Relaxed structures: Pmc21 InGaN2(100) [wurtzite (11-20)] on Fddd Ag2SeO4(001)

2 cells of InGaN2(100) on 2 of Ag2SeO4(001), with [010] along [100]; the film is strained by +1.9% and −4.7% in the plane and +1.1% along its normal. The learned potential PET-MAD placed the film on the substrate, for up to three pairs of terminations. DFT then relaxed up to 6 Å on each side of the interface, with the rest of the substrate held and the rest of the film rigid, and the same atoms of each slab alone.

The interface (28 Ag, 28 Ga, 28 In, 56 N, 56 O and 14 Se atoms), relaxed in r2SCAN+rVV10:
210
Lattice="5.9573 0 0 0 10.3902 0 0 0 60.48" pbc="T T F"
O 0.94 1.032 7.91
O 2.039 4.182 7.907
O 3.918 6.227 7.91
O 5.018 9.377 7.907
Se 0 0.008 8.806
Se 2.978 5.203 8.806
Ag 2.904 1.873 8.904
Ag 0.074 3.35 8.9
Ag 5.883 7.068 8.904
Ag 3.053 8.545 8.9
O 3.958 4.221 9.748
O 0.979 9.416 9.748
O 4.977 0.986 9.751
O 1.998 6.181 9.751
O 2.433 1.611 11.234
O 0.542 3.586 11.236
O 5.412 6.806 11.234
O 3.52 8.781 11.236
Ag 4.515 0.735 12.097
Ag 4.418 4.465 12.094
Ag 1.536 5.93 12.097
Ag 1.439 9.66 12.094
Se 1.488 2.599 12.173
Se 4.467 7.794 12.173
O 0.554 1.604 13.116
O 2.425 3.591 13.116
O 3.532 6.799 13.116
O 5.404 8.786 13.116
O 3.914 0.993 14.435
O 5.022 4.202 14.435
O 0.936 6.188 14.435
O 2.043 9.397 14.435
Se 2.979 0 15.391
Ag 0 1.893 15.391
Ag 2.979 3.302 15.391
Se 0 5.195 15.391
Ag 2.979 7.089 15.391
Ag 0 8.497 15.391
O 2.043 0.993 16.347
O 0.936 4.202 16.347
O 5.022 6.188 16.347
O 3.914 9.397 16.347
O 5.404 1.604 17.666
O 3.532 3.591 17.666
O 2.425 6.799 17.666
O 0.554 8.786 17.666
Ag 1.489 0.704 18.622
Se 4.468 2.598 18.622
Ag 1.489 4.491 18.622
Ag 4.468 5.899 18.622
Se 1.489 7.793 18.622
Ag 4.468 9.686 18.622
O 3.532 1.604 19.578
O 5.404 3.591 19.578
O 0.554 6.799 19.578
O 2.425 8.786 19.578
O 0.936 0.993 20.897
O 2.043 4.202 20.897
O 3.914 6.188 20.897
O 5.022 9.397 20.897
Se 0 0 21.853
Ag 2.979 1.893 21.853
Ag 0 3.302 21.853
Se 2.979 5.195 21.853
Ag 0 7.089 21.853
Ag 2.979 8.497 21.853
O 5.022 0.993 22.809
O 3.914 4.202 22.809
O 2.043 6.188 22.809
O 0.936 9.397 22.809
O 2.425 1.604 24.128
O 0.554 3.591 24.128
O 5.404 6.799 24.128
O 3.532 8.786 24.128
Ag 1.453 9.742 24.997
Ag 4.573 0.746 25.092
Se 1.542 2.644 25.074
Ag 4.6 4.462 25.06
Se 4.448 7.791 25.074
Ag 1.274 5.937 25.438
O 2.569 3.664 25.863
O 3.509 6.828 26.031
O 0.584 1.77 26.099
O 5.375 8.757 26.055
O 3.548 1.059 27.229
O 1.617 9.662 27.253
O 1.944 5.654 27.669
Ag 3.849 4.547 27.768
O 5.951 4.204 27.944
Se 2.392 0.375 28.193
Ag 5.606 9.123 28.341
Ag 5.222 2.006 28.393
Ag 3.396 7.366 28.461
O 1.477 1.48 28.987
Se 0.974 5.128 28.994
O 3.073 9.737 29.347
O 0.708 6.763 29.426
O 2.311 4.362 29.817
N 4.239 1.811 30.595
N 5.803 4.491 30.582
N 3.983 6.987 30.595
N 5.801 9.476 30.577
Ga 3.93 5.138 30.777
Ga 4.151 10.336 30.839
Ga 5.871 2.601 30.91
Ga 5.748 7.62 30.875
In 3.054 2.467 32.242
In 0.98 10.255 32.187
In 1.027 5.08 32.342
In 2.958 7.713 32.285
N 0.956 2.039 32.379
N 3.122 4.601 32.449
N 0.873 7.202 32.436
N 3.086 9.858 32.397
N 4.131 1.855 34.004
N 5.847 4.432 34.013
N 4.11 7.063 33.997
N 5.859 9.67 33.98
Ga 4.043 10.33 34.045
Ga 5.932 2.515 34.059
Ga 4.055 5.143 34.059
Ga 5.913 7.749 34.062
N 0.915 2.054 35.709
In 3.036 2.507 35.71
N 3.106 4.656 35.708
In 0.988 5.096 35.708
N 0.915 7.249 35.709
In 3.036 7.702 35.71
N 3.106 9.851 35.708
In 0.988 10.291 35.708
N 4.142 1.849 37.399
Ga 5.946 2.526 37.397
N 5.841 4.443 37.397
Ga 4.038 5.131 37.397
N 4.142 7.044 37.399
Ga 5.946 7.721 37.397
N 5.841 9.639 37.397
Ga 4.038 10.326 37.397
N 0.915 2.054 39.087
In 3.036 2.507 39.088
N 3.106 4.656 39.086
In 0.988 5.096 39.086
N 0.915 7.249 39.087
In 3.036 7.702 39.088
N 3.106 9.851 39.086
In 0.988 10.291 39.086
N 4.142 1.849 40.776
Ga 5.946 2.526 40.775
N 5.841 4.443 40.775
Ga 4.038 5.131 40.775
N 4.142 7.044 40.776
Ga 5.946 7.721 40.775
N 5.841 9.639 40.775
Ga 4.038 10.326 40.775
N 0.915 2.054 42.465
In 3.036 2.507 42.466
N 3.106 4.656 42.464
In 0.988 5.096 42.464
N 0.915 7.249 42.465
In 3.036 7.702 42.466
N 3.106 9.851 42.464
In 0.988 10.291 42.464
N 4.142 1.849 44.155
Ga 5.946 2.526 44.153
N 5.841 4.443 44.153
Ga 4.038 5.131 44.153
N 4.142 7.044 44.155
Ga 5.946 7.721 44.153
N 5.841 9.639 44.153
Ga 4.038 10.326 44.153
N 0.915 2.054 45.843
In 3.036 2.507 45.844
N 3.106 4.656 45.842
In 0.988 5.096 45.842
N 0.915 7.249 45.843
In 3.036 7.702 45.844
N 3.106 9.851 45.842
In 0.988 10.291 45.842
N 4.142 1.849 47.533
Ga 5.946 2.526 47.532
N 5.841 4.443 47.531
Ga 4.038 5.131 47.531
N 4.142 7.044 47.533
Ga 5.946 7.721 47.532
N 5.841 9.639 47.531
Ga 4.038 10.326 47.531
N 0.92 2.057 49.206
In 3.043 2.501 49.216
N 3.108 4.655 49.205
In 0.986 5.096 49.212
N 0.92 7.252 49.206
In 3.043 7.696 49.216
N 3.108 9.85 49.205
In 0.986 10.291 49.212
N 4.164 1.839 50.927
Ga 0.011 2.519 50.919
N 5.823 4.434 50.924
Ga 4.019 5.117 50.917
N 4.164 7.034 50.927
Ga 0.011 7.714 50.919
N 5.823 9.629 50.924
Ga 4.019 10.312 50.917
In 2.952 2.578 52.489
In 1.079 5.177 52.483
In 2.952 7.773 52.489
In 1.079 10.372 52.483
N 0.918 2.055 52.569
N 3.112 4.648 52.563
N 0.918 7.25 52.569
N 3.112 9.844 52.563

The strained slab of Pmc21 InGaN2(100) [wurtzite (11-20)] alone (28 Ga, 28 In and 56 N atoms), relaxed in r2SCAN+rVV10:
112
Lattice="5.9573 0 0 0 10.3902 0 0 0 35.84" pbc="T T F"
N 4.087 1.814 6.931
N 5.883 4.412 6.931
N 4.087 7.009 6.931
N 5.883 9.607 6.931
Ga 4.26 0.025 7.275
Ga 5.711 2.623 7.275
Ga 4.259 5.22 7.275
Ga 5.711 7.818 7.275
In 2.993 2.492 8.61
In 1.02 5.089 8.609
In 2.993 7.687 8.61
In 1.02 10.284 8.609
N 0.899 2.037 8.724
N 3.114 4.635 8.723
N 0.899 7.232 8.724
N 3.114 9.83 8.723
N 5.855 4.461 10.349
N 5.855 9.656 10.349
N 4.115 1.865 10.351
Ga 5.92 2.543 10.4
Ga 4.051 5.142 10.4
N 4.115 7.06 10.351
Ga 5.92 7.738 10.4
Ga 4.051 10.337 10.4
N 0.911 2.059 12.053
In 3.031 2.513 12.054
N 3.101 4.662 12.052
In 0.984 5.102 12.052
N 0.911 7.254 12.053
In 3.031 7.708 12.054
N 3.101 9.857 12.052
In 0.984 10.297 12.052
N 4.137 1.854 13.743
Ga 5.942 2.532 13.742
N 5.837 4.449 13.741
Ga 4.034 5.137 13.742
N 4.137 7.05 13.743
Ga 5.942 7.727 13.742
N 5.837 9.644 13.741
Ga 4.034 10.332 13.742
N 0.911 2.059 15.431
In 3.031 2.513 15.432
N 3.101 4.662 15.43
In 0.984 5.102 15.43
N 0.911 7.254 15.431
In 3.031 7.708 15.432
N 3.101 9.857 15.43
In 0.984 10.297 15.43
N 4.137 1.854 17.121
Ga 5.942 2.532 17.12
N 5.837 4.449 17.119
Ga 4.034 5.137 17.12
N 4.137 7.05 17.121
Ga 5.942 7.727 17.12
N 5.837 9.644 17.119
Ga 4.034 10.332 17.12
N 0.911 2.059 18.809
In 3.031 2.513 18.81
N 3.101 4.662 18.808
In 0.984 5.102 18.808
N 0.911 7.254 18.809
In 3.031 7.708 18.81
N 3.101 9.857 18.808
In 0.984 10.297 18.808
N 4.137 1.854 20.499
Ga 5.942 2.532 20.498
N 5.837 4.449 20.497
Ga 4.034 5.137 20.498
N 4.137 7.05 20.499
Ga 5.942 7.727 20.498
N 5.837 9.644 20.497
Ga 4.034 10.332 20.498
N 0.911 2.059 22.187
In 3.031 2.513 22.188
N 3.101 4.662 22.186
In 0.984 5.102 22.186
N 0.911 7.254 22.187
In 3.031 7.708 22.188
N 3.101 9.857 22.186
In 0.984 10.297 22.186
N 4.137 1.854 23.877
Ga 5.942 2.532 23.876
N 5.837 4.449 23.875
Ga 4.034 5.137 23.876
N 4.137 7.05 23.877
Ga 5.942 7.727 23.876
N 5.837 9.644 23.875
Ga 4.034 10.332 23.876
N 3.103 4.661 25.55
N 3.103 9.856 25.55
N 0.916 2.063 25.551
In 3.038 2.506 25.561
In 0.982 5.102 25.556
N 0.916 7.258 25.551
In 3.038 7.701 25.561
In 0.982 10.297 25.556
N 4.159 1.844 27.271
Ga 0.007 2.524 27.264
N 5.819 4.44 27.269
Ga 4.015 5.123 27.262
N 4.159 7.039 27.271
Ga 0.007 7.719 27.264
N 5.819 9.635 27.269
Ga 4.015 10.318 27.262
In 2.948 2.583 28.833
In 1.075 5.183 28.827
In 2.948 7.779 28.833
In 1.075 10.378 28.827
N 0.913 2.06 28.913
N 3.107 4.654 28.907
N 0.913 7.255 28.913
N 3.107 9.849 28.907

The interface (28 Ag, 28 Ga, 28 In, 56 N, 56 O and 14 Se atoms), relaxed in r2SCAN+rVV10:
210
Lattice="5.9573 0 0 0 10.3902 0 0 0 60.48" pbc="T T F"
O 0.94 1.032 7.679
O 2.039 4.182 7.675
O 3.918 6.227 7.679
O 5.018 9.377 7.675
Se 0 0.008 8.574
Se 2.978 5.203 8.574
Ag 2.904 1.873 8.672
Ag 0.074 3.35 8.668
Ag 5.883 7.068 8.672
Ag 3.053 8.545 8.668
O 4.977 0.986 9.52
O 3.958 4.221 9.516
O 1.998 6.181 9.52
O 0.979 9.416 9.516
O 2.433 1.611 11.003
O 0.542 3.586 11.004
O 5.412 6.806 11.003
O 3.52 8.781 11.004
Ag 4.515 0.735 11.865
Se 1.488 2.599 11.941
Ag 4.418 4.465 11.863
Ag 1.536 5.93 11.865
Se 4.467 7.794 11.941
Ag 1.439 9.66 11.863
O 0.554 1.604 12.884
O 2.425 3.591 12.884
O 3.532 6.799 12.884
O 5.404 8.786 12.884
O 3.914 0.993 14.203
O 5.022 4.202 14.203
O 0.936 6.188 14.203
O 2.043 9.397 14.203
Se 2.979 0 15.159
Ag 0 1.893 15.159
Ag 2.979 3.302 15.159
Se 0 5.195 15.159
Ag 2.979 7.089 15.159
Ag 0 8.497 15.159
O 2.043 0.993 16.115
O 0.936 4.202 16.115
O 5.022 6.188 16.115
O 3.914 9.397 16.115
O 5.404 1.604 17.434
O 3.532 3.591 17.434
O 2.425 6.799 17.434
O 0.554 8.786 17.434
Ag 1.489 0.704 18.39
Se 4.468 2.598 18.39
Ag 1.489 4.491 18.39
Ag 4.468 5.899 18.39
Se 1.489 7.793 18.39
Ag 4.468 9.686 18.39
O 3.532 1.604 19.346
O 5.404 3.591 19.346
O 0.554 6.799 19.346
O 2.425 8.786 19.346
O 0.936 0.993 20.665
O 2.043 4.202 20.665
O 3.914 6.188 20.665
O 5.022 9.397 20.665
Se 0 0 21.621
Ag 2.979 1.893 21.621
Ag 0 3.302 21.621
Se 2.979 5.195 21.621
Ag 0 7.089 21.621
Ag 2.979 8.497 21.621
O 5.022 0.993 22.577
O 3.914 4.202 22.577
O 2.043 6.188 22.577
O 0.936 9.397 22.577
O 2.425 1.604 23.896
O 0.554 3.591 23.896
O 5.404 6.799 23.896
O 3.532 8.786 23.896
Ag 4.523 0.818 24.825
Ag 4.31 4.422 24.786
Ag 1.493 5.849 24.812
Se 4.492 7.816 24.833
Se 1.45 2.551 24.866
Ag 1.452 9.563 24.926
O 3.513 6.811 25.747
O 0.506 1.541 25.776
O 5.419 8.753 25.811
O 2.359 3.508 25.898
O 2.985 0.341 26.46
O 5.378 3.762 26.792
O 0.552 6.296 27.042
Se 5.643 5.082 27.718
Ag 2.873 7.203 27.93
Se 2.929 10.342 28.036
O 1.788 9.099 28.112
Ag 2.64 3.707 28.339
O 4.173 5.547 28.361
O 4.464 9.926 28.515
Ag 5.826 1.926 28.605
O 2.328 1.29 28.873
O 0.502 4.546 29.086
Ag 0.422 7.866 29.389
N 5.218 1.658 30.785
In 3.117 2.047 30.836
N 3.05 4.176 30.818
In 5.078 4.75 30.801
In 3.104 7.408 30.828
In 5.081 9.944 30.82
N 5.189 6.894 30.876
N 3.038 9.48 30.989
Ga 0.156 2.154 32.447
N 0.281 4.068 32.434
Ga 2.095 4.71 32.423
N 1.964 6.633 32.432
N 1.945 1.459 32.486
Ga 0.163 7.346 32.529
N 0.273 9.258 32.486
Ga 2.069 9.932 32.55
In 5.126 4.697 34.144
N 5.179 1.692 34.157
In 3.057 2.142 34.168
N 2.995 4.292 34.169
N 5.186 6.854 34.185
In 3.066 7.292 34.157
N 2.997 9.445 34.226
In 5.099 9.927 34.167
N 1.953 1.472 35.85
Ga 0.15 2.159 35.851
N 0.254 4.072 35.852
Ga 2.059 4.75 35.851
N 1.953 6.667 35.85
Ga 0.15 7.354 35.851
N 0.254 9.267 35.852
Ga 2.059 9.945 35.851
N 5.175 1.685 37.539
In 3.058 2.124 37.539
N 2.985 4.277 37.54
In 5.105 4.73 37.541
N 5.175 6.88 37.539
In 3.058 7.32 37.539
N 2.985 9.472 37.54
In 5.105 9.925 37.541
N 1.953 1.472 39.228
Ga 0.15 2.159 39.229
N 0.254 4.072 39.23
Ga 2.059 4.75 39.229
N 1.953 6.667 39.228
Ga 0.15 7.354 39.229
N 0.254 9.267 39.23
Ga 2.059 9.945 39.229
N 5.175 1.685 40.917
In 3.058 2.124 40.917
N 2.985 4.277 40.918
In 5.105 4.73 40.919
N 5.175 6.88 40.917
In 3.058 7.32 40.917
N 2.985 9.472 40.918
In 5.105 9.925 40.919
N 1.953 1.472 42.606
Ga 0.15 2.159 42.607
N 0.254 4.072 42.608
Ga 2.059 4.75 42.607
N 1.953 6.667 42.606
Ga 0.15 7.354 42.607
N 0.254 9.267 42.608
Ga 2.059 9.945 42.607
N 5.175 1.685 44.295
In 3.058 2.124 44.295
N 2.985 4.277 44.296
In 5.105 4.73 44.297
N 5.175 6.88 44.295
In 3.058 7.32 44.295
N 2.985 9.472 44.296
In 5.105 9.925 44.297
N 1.953 1.472 45.984
Ga 0.15 2.159 45.985
N 0.254 4.072 45.986
Ga 2.059 4.75 45.985
N 1.953 6.667 45.984
Ga 0.15 7.354 45.985
N 0.254 9.267 45.986
Ga 2.059 9.945 45.985
N 5.175 1.685 47.673
In 3.058 2.124 47.673
N 2.985 4.277 47.674
In 5.105 4.73 47.676
N 5.175 6.88 47.673
In 3.058 7.32 47.673
N 2.985 9.472 47.674
In 5.105 9.925 47.676
Ga 0.166 2.161 49.325
Ga 2.038 4.757 49.325
Ga 0.166 7.356 49.325
Ga 2.038 9.953 49.325
N 1.972 1.481 49.381
N 0.232 4.078 49.381
N 1.972 6.676 49.381
N 0.232 9.274 49.381
N 5.189 1.655 51.008
N 2.97 4.254 51.009
N 5.189 6.85 51.008
N 2.97 9.449 51.009
In 3.094 2.108 51.117
In 5.068 4.705 51.119
In 3.094 7.303 51.117
In 5.068 9.901 51.119
Ga 0.376 2.229 52.452
Ga 1.828 4.828 52.454
Ga 0.376 7.425 52.452
Ga 1.828 10.024 52.454
N 2.002 1.424 52.799
N 0.202 4.019 52.8
N 2.002 6.619 52.799
N 0.202 9.214 52.8

The strained slab of Pmc21 InGaN2(100) [wurtzite (11-20)] alone (28 Ga, 28 In and 56 N atoms), relaxed in r2SCAN+rVV10:
112
Lattice="5.9573 0 0 0 10.3902 0 0 0 35.84" pbc="T T F"
N 5.177 1.68 6.942
N 3.007 4.277 6.942
N 5.177 6.875 6.942
N 3.007 9.472 6.942
In 3.14 2.195 6.992
In 5.045 4.792 6.992
In 3.14 7.39 6.992
In 5.045 9.988 6.992
N 1.941 1.462 8.568
Ga 0.139 2.145 8.581
N 0.286 4.059 8.568
Ga 2.088 4.742 8.581
N 1.941 6.657 8.568
Ga 0.139 7.34 8.581
N 0.286 9.255 8.568
Ga 2.088 9.937 8.581
N 5.184 1.681 10.297
In 3.062 2.121 10.275
N 3 4.277 10.297
In 5.122 4.721 10.275
N 5.184 6.876 10.297
In 3.062 7.316 10.275
N 3 9.472 10.297
In 5.122 9.916 10.275
N 1.962 1.473 11.963
Ga 0.159 2.16 11.963
N 0.263 4.073 11.965
Ga 2.067 4.751 11.964
N 1.962 6.668 11.963
Ga 0.159 7.355 11.963
N 0.263 9.268 11.965
Ga 2.067 9.946 11.964
N 5.184 1.686 13.652
In 3.066 2.125 13.652
N 2.994 4.278 13.653
In 5.114 4.731 13.654
N 5.184 6.881 13.652
In 3.066 7.32 13.652
N 2.994 9.473 13.653
In 5.114 9.926 13.654
N 1.962 1.473 15.341
Ga 0.159 2.16 15.342
N 0.263 4.073 15.343
Ga 2.067 4.751 15.342
N 1.962 6.668 15.341
Ga 0.159 7.355 15.342
N 0.263 9.268 15.343
Ga 2.067 9.946 15.342
N 5.184 1.686 17.03
In 3.066 2.125 17.03
N 2.994 4.278 17.031
In 5.114 4.731 17.032
N 5.184 6.881 17.03
In 3.066 7.32 17.03
N 2.994 9.473 17.031
In 5.114 9.926 17.032
N 1.962 1.473 18.719
Ga 0.159 2.16 18.72
N 0.263 4.073 18.721
Ga 2.067 4.751 18.72
N 1.962 6.668 18.719
Ga 0.159 7.355 18.72
N 0.263 9.268 18.721
Ga 2.067 9.946 18.72
N 5.184 1.686 20.408
In 3.066 2.125 20.408
N 2.994 4.278 20.409
In 5.114 4.731 20.41
N 5.184 6.881 20.408
In 3.066 7.32 20.408
N 2.994 9.473 20.409
In 5.114 9.926 20.41
N 1.962 1.473 22.097
Ga 0.159 2.16 22.098
N 0.263 4.073 22.099
Ga 2.067 4.751 22.098
N 1.962 6.668 22.097
Ga 0.159 7.355 22.098
N 0.263 9.268 22.099
Ga 2.067 9.946 22.098
N 5.184 1.686 23.786
In 3.066 2.125 23.786
N 2.994 4.278 23.787
In 5.114 4.731 23.788
N 5.184 6.881 23.786
In 3.066 7.32 23.786
N 2.994 9.473 23.787
In 5.114 9.926 23.788
Ga 0.175 2.161 25.437
Ga 2.047 4.758 25.437
Ga 0.175 7.356 25.437
Ga 2.047 9.953 25.437
N 1.981 1.482 25.493
N 0.24 4.079 25.494
N 1.981 6.677 25.493
N 0.24 9.274 25.494
N 5.198 1.656 27.12
N 2.979 4.255 27.122
N 5.198 6.851 27.12
N 2.979 9.45 27.122
In 3.103 2.109 27.23
In 5.077 4.706 27.231
In 3.103 7.304 27.23
In 5.077 9.901 27.231
Ga 0.385 2.23 28.565
Ga 1.837 4.829 28.567
Ga 0.385 7.425 28.565
Ga 1.837 10.024 28.567
N 2.011 1.425 28.912
N 0.211 4.02 28.913
N 2.011 6.62 28.912
N 0.211 9.215 28.913
